Relaxed point defects in SiC (P63mc)

Each is one defect in a periodic cell, named by the atoms that it adds and removes. Nearby atoms may have rearranged, and its site needn't be the most stable one. Unless it was free, the lattice is the bulk crystal's, which may come from another functional.

Ni in place of one Si atom (C32NiSi31, atomic moments summing to 1.5 μB), loosely relaxed in r2SCAN:
64
Lattice="7.6885 2.6634 -5.0481 -1.5377 7.9901 -5.0481 7.6885 2.6634 5.0481" pbc="T T T"
C 4.613 9.772 -8.177
C 7.687 9.762 -8.177
Si 3.073 8.881 -7.55
Si 6.149 8.881 -7.549
C 4.607 6.221 -5.656
C 7.654 6.269 -5.68
C 3.079 8.878 -5.656
C 6.144 8.887 -5.655
C 9.22 8.873 -5.658
C 10.767 11.546 -5.659
Ni 7.701 4.438 -5.022
Si 4.61 4.457 -5.018
Si 0.006 7.094 -5.021
Si 3.069 7.104 -5.028
Si 6.133 7.112 -5.016
Si 9.23 7.082 -5.01
Si 4.61 9.77 -5.027
Si 7.685 9.766 -5.024
Si 10.772 9.761 -5.019
Si 12.328 12.431 -5.015
C 1.537 4.438 -3.129
C 4.609 4.443 -3.128
C 7.697 4.446 -3.054
C 10.765 4.439 -3.128
C 3.071 7.103 -3.131
C 6.143 7.106 -3.126
C 9.222 7.102 -3.125
C 12.291 7.109 -3.136
C 4.612 9.764 -3.134
C 7.684 9.757 -3.135
C 10.758 9.768 -3.13
C 13.826 9.771 -3.136
Si 3.072 3.549 -2.501
Si -0.013 3.551 -2.514
Si 6.153 3.559 -2.503
Si 9.226 3.551 -2.503
Si 1.533 6.212 -2.506
Si 4.609 6.217 -2.501
Si 7.683 6.214 -2.498
Si 10.761 6.213 -2.502
Si 3.075 8.88 -2.509
Si 6.15 8.878 -2.502
Si 9.222 8.877 -2.501
Si 12.296 8.881 -2.503
C 1.594 0.834 -0.634
C 3.073 3.544 -0.606
C 9.236 3.547 -0.6
C 6.147 3.553 -0.599
C 4.612 6.213 -0.608
C 7.689 6.219 -0.597
C 10.766 6.211 -0.607
C 13.796 6.207 -0.648
C 6.157 8.873 -0.607
C 9.232 8.865 -0.606
Si 3.072 1.771 0.028
Si 4.608 4.439 0.02
Si 7.692 4.439 0.011
Si 10.766 4.44 0.025
Si 6.149 7.102 0.022
Si 9.226 7.1 0.025
C 7.69 4.439 1.913
C 10.765 4.442 1.916
Si 9.226 3.542 2.545
Si 6.146 3.556 2.523

Ni in place of one Si atom (C32NiSi31, charge -4), relaxed in r2SCAN:
64
Lattice="7.6885 2.6634 -5.0481 -1.5377 7.9901 -5.0481 7.6885 2.6634 5.0481" pbc="T T T"
C 4.608 9.771 -8.171
C 7.692 9.764 -8.166
Si 3.075 8.889 -7.531
Si 6.147 8.889 -7.536
C 7.679 6.341 -5.709
C 4.604 6.219 -5.649
C 3.092 8.884 -5.638
C 6.141 8.899 -5.643
C 9.248 8.875 -5.637
C 10.776 11.523 -5.637
Si 4.659 4.424 -5.032
Si 3.069 7.105 -5.028
Si 6.187 7.069 -5.032
Si 9.181 7.052 -5.026
Si -0.018 7.157 -5.023
Si 4.613 9.77 -5.016
Si 7.696 9.752 -5.018
Si 10.763 9.765 -5.019
Si 12.32 12.491 -5.027
Ni 7.706 4.435 -4.905
C 1.543 4.437 -3.13
C 4.611 4.439 -3.127
C 10.767 4.436 -3.118
C 3.074 7.102 -3.124
C 6.149 7.103 -3.127
C 9.219 7.103 -3.123
C 12.287 7.113 -3.132
C 4.617 9.761 -3.13
C 7.682 9.755 -3.13
C 10.754 9.77 -3.118
C 13.821 9.772 -3.132
C 7.691 4.436 -2.935
Si -0.005 3.551 -2.458
Si 3.078 3.554 -2.496
Si 6.183 3.571 -2.496
Si 9.197 3.568 -2.492
Si 1.533 6.208 -2.484
Si 4.623 6.208 -2.505
Si 7.687 6.175 -2.497
Si 10.752 6.211 -2.488
Si 3.079 8.885 -2.484
Si 6.149 8.873 -2.496
Si 9.216 8.871 -2.482
Si 12.296 8.879 -2.491
C 1.654 0.819 -0.661
C 13.726 6.159 -0.659
C 6.121 3.545 -0.58
C 9.256 3.533 -0.578
C 3.075 3.551 -0.602
C 4.615 6.213 -0.602
C 7.678 6.242 -0.581
C 10.74 6.211 -0.594
C 6.149 8.877 -0.601
C 9.229 8.859 -0.59
Si 3.016 1.762 0.025
Si 4.6 4.432 0.03
Si 7.687 4.439 0.005
Si 10.779 4.438 0.03
Si 6.149 7.115 0.03
Si 9.221 7.099 0.032
C 7.685 4.44 1.903
C 10.769 4.45 1.918
Si 6.148 3.554 2.591
Si 9.224 3.551 2.589

Ni in place of one Si atom (C32NiSi31, charge -3, atomic moments summing to 0.9 μB), loosely relaxed in r2SCAN:
64
Lattice="7.6885 2.6634 -5.0481 -1.5377 7.9901 -5.0481 7.6885 2.6634 5.0481" pbc="T T T"
C 4.61 9.77 -8.177
C 7.691 9.762 -8.174
Si 3.079 8.887 -7.541
Si 6.147 8.886 -7.545
C 4.606 6.216 -5.66
C 7.682 6.376 -5.724
C 6.14 8.904 -5.65
C 3.101 8.882 -5.647
C 9.249 8.884 -5.647
C 10.771 11.519 -5.649
Si 4.64 4.423 -5.04
Ni 7.694 4.448 -5.001
Si -0.003 7.14 -5.035
Si 3.074 7.102 -5.037
Si 6.176 7.084 -5.047
Si 9.194 7.076 -5.046
Si 4.616 9.775 -5.022
Si 7.696 9.756 -5.028
Si 10.763 9.766 -5.029
Si 12.307 12.474 -5.034
C 1.543 4.438 -3.142
C 4.609 4.439 -3.132
C 10.766 4.437 -3.128
C 3.072 7.102 -3.135
C 6.148 7.102 -3.136
C 9.219 7.099 -3.136
C 12.287 7.112 -3.14
C 4.614 9.761 -3.134
C 7.685 9.755 -3.137
C 10.755 9.768 -3.128
C 13.823 9.772 -3.143
C 7.688 4.427 -2.992
Si -0.004 3.563 -2.473
Si 3.077 3.553 -2.506
Si 6.176 3.566 -2.503
Si 9.2 3.561 -2.499
Si 1.535 6.209 -2.497
Si 4.617 6.21 -2.515
Si 7.683 6.178 -2.51
Si 10.753 6.212 -2.501
Si 3.075 8.88 -2.496
Si 6.15 8.874 -2.502
Si 9.217 8.867 -2.495
Si 12.297 8.88 -2.502
C 1.676 0.812 -0.658
C 13.706 6.149 -0.653
C 9.247 3.539 -0.584
C 3.076 3.55 -0.611
C 6.127 3.551 -0.588
C 4.613 6.215 -0.613
C 7.676 6.228 -0.591
C 10.737 6.211 -0.607
C 6.151 8.88 -0.608
C 9.233 8.853 -0.602
Si 3.044 1.76 0.011
Si 4.601 4.435 0.02
Si 7.686 4.437 0.019
Si 10.776 4.438 0.018
Si 6.147 7.114 0.019
Si 9.221 7.094 0.021
C 7.686 4.439 1.919
C 10.771 4.446 1.909
Si 9.236 3.548 2.58
Si 6.138 3.551 2.581

Ni in place of one Si atom (C32NiSi31, charge -1, atomic moments summing to 2.2 μB), relaxed in r2SCAN:
64
Lattice="7.6885 2.6634 -5.0481 -1.5377 7.9901 -5.0481 7.6885 2.6634 5.0481" pbc="T T T"
C 4.611 9.769 -8.178
C 7.688 9.766 -8.18
Si 3.076 8.882 -7.55
Si 6.149 8.883 -7.551
C 4.614 6.213 -5.655
C 7.686 6.306 -5.686
C 3.09 8.877 -5.655
C 6.146 8.89 -5.656
C 9.234 8.885 -5.656
C 10.761 11.529 -5.656
Si 4.613 4.432 -5.029
Ni 7.688 4.439 -5.024
Si 0.003 7.108 -5.031
Si 3.077 7.101 -5.032
Si 6.156 7.105 -5.029
Si 9.219 7.098 -5.028
Si 4.614 9.769 -5.024
Si 7.69 9.764 -5.028
Si 10.766 9.764 -5.024
Si 12.301 12.436 -5.027
C 1.54 4.442 -3.134
C 4.609 4.44 -3.13
C 10.763 4.438 -3.132
C 3.073 7.103 -3.134
C 6.148 7.104 -3.13
C 9.222 7.102 -3.13
C 12.292 7.107 -3.135
C 4.611 9.761 -3.134
C 7.686 9.759 -3.136
C 10.761 9.766 -3.128
C 13.83 9.771 -3.135
C 7.686 4.44 -3.037
Si -0.003 3.558 -2.494
Si 3.074 3.551 -2.504
Si 6.158 3.558 -2.5
Si 9.216 3.557 -2.501
Si 1.535 6.215 -2.504
Si 4.613 6.214 -2.507
Si 7.685 6.204 -2.5
Si 10.758 6.213 -2.503
Si 3.073 8.879 -2.504
Si 6.15 8.878 -2.503
Si 9.223 8.874 -2.502
Si 12.301 8.878 -2.501
C 1.619 0.84 -0.637
C 9.23 3.548 -0.595
C 3.075 3.551 -0.607
C 6.141 3.552 -0.593
C 4.613 6.214 -0.609
C 7.682 6.221 -0.593
C 10.75 6.211 -0.608
C 13.758 6.17 -0.637
C 6.15 8.877 -0.607
C 9.234 8.865 -0.607
Si 3.072 1.769 0.017
Si 4.606 4.439 0.023
Si 7.686 4.44 0.023
Si 10.766 4.437 0.02
Si 6.147 7.106 0.022
Si 9.222 7.099 0.024
C 7.685 4.44 1.925
C 10.768 4.443 1.912
Si 6.143 3.548 2.555
Si 9.231 3.548 2.555

Ni in place of one Si atom (C78NiSi77, charge +2), relaxed in r2SCAN:
156
Lattice="10.7639 2.6634 5.0481 6.1508 5.3267 -10.0961 -1.5377 7.9901 10.0961" pbc="T T T"
Si 7.724 6.196 -7.559
C 4.615 6.22 -5.659
C 7.685 6.219 -5.661
C 10.769 6.215 -5.648
Si 4.613 4.436 -5.027
Si 7.688 4.434 -5.028
Si 6.15 7.103 -5.026
Si 9.232 7.106 -5.027
Si 12.303 7.102 -5.017
C 4.613 4.443 -3.129
C 7.686 4.443 -3.131
C 6.149 7.104 -3.133
C 9.223 7.104 -3.131
C 12.302 7.104 -3.125
C 15.376 7.093 -3.122
C 7.686 9.767 -3.129
C 10.761 9.769 -3.125
C 13.828 9.77 -3.12
Si 3.082 3.554 -2.505
Si 6.152 3.553 -2.503
Si 4.614 6.218 -2.502
Si 7.687 6.217 -2.507
Si 10.761 6.215 -2.507
Si 13.83 6.206 -2.497
Si 6.151 8.877 -2.503
Si 9.224 8.879 -2.503
Si 12.288 8.875 -2.492
Si 15.346 8.861 -2.51
C 1.576 0.875 -0.614
C 3.087 3.558 -0.603
C 6.153 3.556 -0.602
C 4.617 6.218 -0.606
C 7.688 6.216 -0.607
C 10.763 6.218 -0.608
C 13.837 6.215 -0.602
C 6.151 8.878 -0.607
C 9.223 8.88 -0.603
C 12.297 8.879 -0.599
C 4.614 11.534 -0.603
C 7.689 11.548 -0.606
C 10.76 11.544 -0.6
C 13.834 11.545 -0.6
Si 3.097 1.805 0.047
Si 1.571 4.437 0.047
Si 7.692 4.444 0.016
Si 10.763 4.439 -0.001
Si 4.627 4.452 0.027
Si 3.084 7.099 0.029
Si 6.153 7.104 0.021
Si 9.223 7.102 0.016
Si 12.299 7.102 0.018
Si 4.615 9.751 0.028
Si 7.682 9.76 0.029
Si 10.759 9.769 0.026
Si 13.831 9.772 0.023
Si 6.139 12.404 0.047
Si 9.226 12.43 0.032
Si 12.295 12.433 0.028
C 0.002 1.774 1.939
C 3.091 1.779 1.927
C 1.549 4.444 1.928
C 4.621 4.44 1.923
C 7.689 4.441 1.923
C 10.767 4.435 1.908
C 3.08 7.103 1.923
C 6.154 7.102 1.918
C 9.226 7.099 1.924
C 12.304 7.1 1.925
C 4.616 9.763 1.923
C 7.693 9.761 1.923
C 10.765 9.765 1.922
C 13.839 9.764 1.92
C 6.158 12.417 1.927
C 9.231 12.429 1.925
C 12.302 12.43 1.923
C 15.378 12.428 1.919
Si 6.155 3.548 2.548
Si 9.229 3.553 2.516
Si 4.617 6.217 2.55
Si 7.684 6.218 2.545
Si 10.765 6.208 2.516
Si 6.154 8.876 2.55
Si 9.232 8.877 2.546
Si 12.3 8.88 2.544
Si 13.838 11.54 2.547
Si 12.302 14.204 2.546
Si 3.091 3.556 2.559
Si 1.542 6.227 2.553
Si 3.077 8.878 2.55
Si 4.616 11.53 2.558
Si 7.703 11.531 2.554
Si 10.768 11.539 2.552
Si 9.242 14.199 2.556
C 0 3.548 4.437
C 9.198 3.549 4.436
C 3.082 3.555 4.448
C 6.159 3.55 4.446
C 1.535 6.217 4.447
C 4.609 6.218 4.445
C 7.675 6.221 4.445
C 10.758 6.227 4.438
C 3.074 8.879 4.448
C 6.147 8.88 4.446
C 9.229 8.868 4.444
C 12.297 8.869 4.444
C 4.611 11.542 4.447
C 7.692 11.537 4.447
C 10.764 11.538 4.448
C 13.841 11.535 4.445
C 12.304 14.211 4.444
Si 1.542 4.444 5.071
Ni 10.77 4.426 5.065
Si 4.614 4.451 5.08
Si 7.668 4.472 5.097
Si 3.072 7.105 5.073
Si 6.135 7.113 5.076
Si 9.188 7.102 5.095
Si 1.536 9.766 5.065
Si 4.61 9.766 5.074
Si 7.68 9.762 5.077
Si 10.763 9.764 5.077
Si 9.229 12.427 5.075
Si 12.306 12.421 5.075
Si 13.855 15.067 5.094
C 0.001 7.1 6.972
C 3.075 7.104 6.969
C 6.146 7.104 6.971
C 9.217 7.107 6.975
C 1.542 9.768 6.97
C 4.611 9.767 6.97
C 7.684 9.765 6.97
C 10.764 9.763 6.971
C 9.226 12.428 6.97
C 12.304 12.426 6.969
Si 1.543 6.216 7.592
Si 4.609 6.217 7.601
Si 7.676 6.221 7.608
Si 10.765 6.249 7.585
Si 0.005 8.878 7.565
Si 3.078 8.875 7.593
Si 6.147 8.88 7.598
Si 9.222 8.89 7.599
Si 7.686 11.543 7.588
Si 10.764 11.542 7.591
C 3.07 8.877 9.491
C 6.146 8.88 9.496
C 9.222 8.88 9.493
C 7.686 11.543 9.488
C 10.765 11.541 9.49
Si 9.218 7.105 10.119
Si 4.615 9.775 10.123
Si 7.686 9.77 10.115
Si 10.76 9.767 10.115
C 4.618 9.767 12.017
C 7.691 9.765 12.021
Si 9.229 8.873 12.64

Ni in place of one Si atom (C78NiSi77, charge +1, atomic moments summing to 0.8 μB), relaxed in r2SCAN:
156
Lattice="10.7639 2.6634 5.0481 6.1508 5.3267 -10.0961 -1.5377 7.9901 10.0961" pbc="T T T"
Si 7.707 6.202 -7.529
C 4.606 6.212 -5.641
C 7.697 6.21 -5.637
C 10.77 6.216 -5.646
Si 4.611 4.437 -5.019
Si 7.691 4.433 -5.017
Si 6.151 7.1 -5.023
Si 9.232 7.103 -5.017
Si 12.306 7.104 -5.018
C 4.613 4.439 -3.124
C 7.687 4.438 -3.124
C 6.15 7.103 -3.128
C 9.227 7.106 -3.125
C 12.303 7.105 -3.126
C 15.379 7.097 -3.12
C 7.687 9.769 -3.125
C 10.764 9.769 -3.126
C 13.839 9.767 -3.12
Si 3.078 3.553 -2.503
Si 6.15 3.551 -2.499
Si 4.613 6.216 -2.5
Si 7.687 6.216 -2.504
Si 10.763 6.216 -2.504
Si 13.836 6.21 -2.499
Si 6.151 8.878 -2.5
Si 9.225 8.882 -2.501
Si 12.297 8.878 -2.496
Si 15.366 8.867 -2.487
C 1.557 0.884 -0.625
C 3.083 3.557 -0.603
C 6.151 3.554 -0.602
C 4.615 6.217 -0.603
C 7.686 6.217 -0.609
C 10.763 6.219 -0.609
C 13.839 6.215 -0.605
C 6.15 8.879 -0.603
C 9.222 8.885 -0.604
C 12.298 8.881 -0.601
C 4.614 11.537 -0.601
C 10.758 11.546 -0.6
C 13.836 11.543 -0.599
C 7.682 11.554 -0.603
Si 3.078 1.801 0.049
Si 1.555 4.425 0.039
Si 4.622 4.447 0.026
Si 7.689 4.444 0.015
Si 10.763 4.44 0.001
Si 3.079 7.097 0.027
Si 6.151 7.104 0.023
Si 9.22 7.105 0.013
Si 12.302 7.104 0.016
Si 4.614 9.757 0.028
Si 7.681 9.766 0.027
Si 10.76 9.769 0.025
Si 13.833 9.768 0.03
Si 6.132 12.421 0.05
Si 9.223 12.432 0.031
Si 12.297 12.431 0.027
C 3.083 1.775 1.933
C 1.542 4.436 1.925
C 4.617 4.438 1.924
C 7.687 4.443 1.913
C 10.765 4.441 1.899
C 3.076 7.1 1.922
C 6.15 7.103 1.92
C 9.221 7.103 1.91
C 12.306 7.103 1.914
C 4.614 9.764 1.924
C 7.69 9.764 1.923
C 10.764 9.766 1.921
C 13.837 9.766 1.925
C 6.155 12.422 1.934
C 9.229 12.429 1.925
C 12.302 12.431 1.924
C 15.376 12.429 1.923
C 0.01 1.756 2.005
Si 6.155 3.551 2.546
Si 9.228 3.558 2.516
Si 1.538 6.217 2.55
Si 4.614 6.215 2.549
Si 7.685 6.218 2.542
Si 10.762 6.217 2.51
Si 3.076 8.877 2.549
Si 9.229 8.876 2.543
Si 12.3 8.877 2.545
Si 13.838 11.541 2.55
Si 12.303 14.207 2.546
Si 3.083 3.552 2.558
Si 6.152 8.877 2.55
Si 4.615 11.535 2.559
Si 7.697 11.535 2.554
Si 10.766 11.54 2.551
Si 9.235 14.202 2.556
C 0.001 3.553 4.45
C 6.163 3.552 4.445
C 9.211 3.554 4.41
C 1.535 6.215 4.446
C 4.609 6.217 4.446
C 7.676 6.22 4.442
C 10.757 6.225 4.395
C 3.074 8.879 4.446
C 6.147 8.88 4.447
C 9.229 8.866 4.442
C 12.295 8.866 4.444
C 7.693 11.536 4.449
C 10.765 11.539 4.447
C 13.84 11.537 4.447
C 12.308 14.214 4.445
C 3.081 3.552 4.45
C 4.612 11.543 4.451
Si 1.539 4.442 5.076
Si 4.615 4.447 5.078
Ni 10.761 4.446 5.118
Si 7.685 4.467 5.091
Si 3.072 7.104 5.072
Si 6.139 7.109 5.075
Si 9.202 7.09 5.084
Si 1.536 9.767 5.064
Si 4.61 9.767 5.075
Si 7.684 9.76 5.076
Si 10.763 9.762 5.075
Si 9.229 12.427 5.074
Si 12.307 12.425 5.074
Si 13.859 15.085 5.091
C -0.002 7.102 6.967
C 3.073 7.103 6.969
C 6.149 7.102 6.971
C 9.225 7.098 6.971
C 1.539 9.769 6.965
C 4.61 9.765 6.972
C 7.686 9.762 6.97
C 10.764 9.762 6.969
C 9.226 12.429 6.969
C 12.303 12.427 6.968
Si 1.537 6.219 7.594
Si 4.61 6.217 7.599
Si 7.684 6.217 7.605
Si 10.766 6.22 7.6
Si -0.002 8.883 7.57
Si 3.072 8.877 7.593
Si 6.147 8.877 7.597
Si 9.225 8.879 7.595
Si 7.687 11.541 7.591
Si 10.764 11.54 7.591
C 3.063 8.879 9.493
C 6.144 8.879 9.494
C 9.222 8.876 9.491
C 7.686 11.541 9.487
C 10.764 11.54 9.487
Si 9.223 7.103 10.124
Si 4.611 9.773 10.123
Si 7.687 9.767 10.115
Si 10.759 9.765 10.114
C 4.616 9.767 12.018
C 7.69 9.765 12.015
Si 9.227 8.876 12.642
